Relaxed point defects in TaBO4 (I41/amd)

Each is one defect in a periodic cell, named by the atoms that it adds and removes. Nearby atoms may have rearranged, and its site needn't be the most stable one. Unless it was free, the lattice is the bulk crystal's, which may come from another functional.

O in place of one Ta atom (B16O65Ta15, charge -6, atomic moments summing to 0.9 μB), loosely relaxed in r2SCAN:
96
Lattice="6.2232 -6.2232 5.4814 6.2232 6.2232 5.4814 -6.2232 -6.2232 5.4814" pbc="T T T"
O -1.114 -1.567 2.486
O 1.108 -1.614 2.454
B 0.007 -1.567 3.429
Ta 3.125 1.61 3.417
O 2.883 -0.377 3.685
O 3.159 -2.608 3.826
O 0.005 -2.674 4.39
O 0.017 -0.437 4.374
B 3.039 -1.382 4.73
Ta 0.009 -4.657 4.809
O 4.209 -4.796 5.249
O -4.193 -4.654 5.201
O 2.002 -4.668 5.214
O -1.971 -4.646 5.229
O 1.995 1.558 5.229
O 4.202 1.615 5.205
O 4.103 -0.86 5.487
O 1.956 -1.581 5.684
O 4.424 -2.63 6.086
Ta 6.225 4.65 6.121
B 3.079 -4.724 6.201
B -3.101 -4.648 6.156
Ta 0.032 -1.553 6.228
B 3.114 1.55 6.184
O 6.24 -5.876 6.636
O 0.025 -5.779 6.614
O 6.408 -3.669 6.629
O 0.003 -3.571 6.597
O 6.254 0.503 6.628
O 6.207 2.719 6.614
O -3.112 -5.765 7.079
O 3.09 -5.839 7.144
O -3.096 -3.555 7.124
O 3.12 2.669 7.129
O 2.906 -3.674 7.201
O 3.088 0.466 7.153
Ta 3.453 -1.627 7.287
Ta -3.114 -7.77 7.505
B 6.271 -4.711 7.529
B 6.237 1.57 7.526
Ta 3.125 -7.806 7.562
B 0.001 -4.666 7.582
O 1.133 -7.8 7.941
O -1.123 -7.741 7.946
O 1.121 -1.562 7.934
O -1.123 -1.548 7.953
O 7.43 -1.547 8.093
O 5.077 -1.408 8.186
O -1.144 -4.674 8.481
O 1.097 -4.67 8.537
O 5.11 -4.667 8.499
O 7.348 -4.69 8.544
O 5.126 1.563 8.529
O 7.362 1.601 8.522
Ta 3.076 -4.653 8.933
B 0.021 -1.56 8.899
B 6.27 -1.514 8.867
Ta 3.102 1.489 8.912
Ta 9.37 1.561 8.942
B 0.019 -7.784 8.993
O 3.148 -8.909 9.318
O 3.144 -6.671 9.322
O 3.142 -2.688 9.328
O 9.354 -2.668 9.34
O 9.349 -0.421 9.342
O 3.084 -0.395 9.4
O 0.012 -8.975 9.728
O 0.064 -6.603 9.737
O 0 -2.687 9.869
O 6.241 -2.671 9.897
O 0.023 -0.438 9.878
O 6.312 -0.411 9.931
B 3.122 -1.557 10.224
B 3.149 -7.788 10.314
Ta 6.223 -4.661 10.282
B 9.348 -1.546 10.267
Ta 0.018 -10.732 10.374
Ta -0.008 -4.848 10.371
O 4.24 -4.672 10.716
O 2.02 -4.648 10.718
O 2.085 -7.774 11.217
O 4.309 -7.775 11.217
O 2.023 -1.595 11.232
O 8.233 -1.572 11.24
O 10.443 -1.56 11.245
O 4.252 -1.547 11.221
B 3.122 -4.66 11.667
Ta 6.24 -1.552 11.667
O 6.226 -5.76 12.061
O 6.219 -3.549 12.089
O 3.123 -5.749 12.626
O 3.136 -3.543 12.614
Ta 2.968 -7.76 12.952
B 6.227 -4.675 13.056
O 5.094 -4.691 13.975
O 7.345 -4.685 13.976
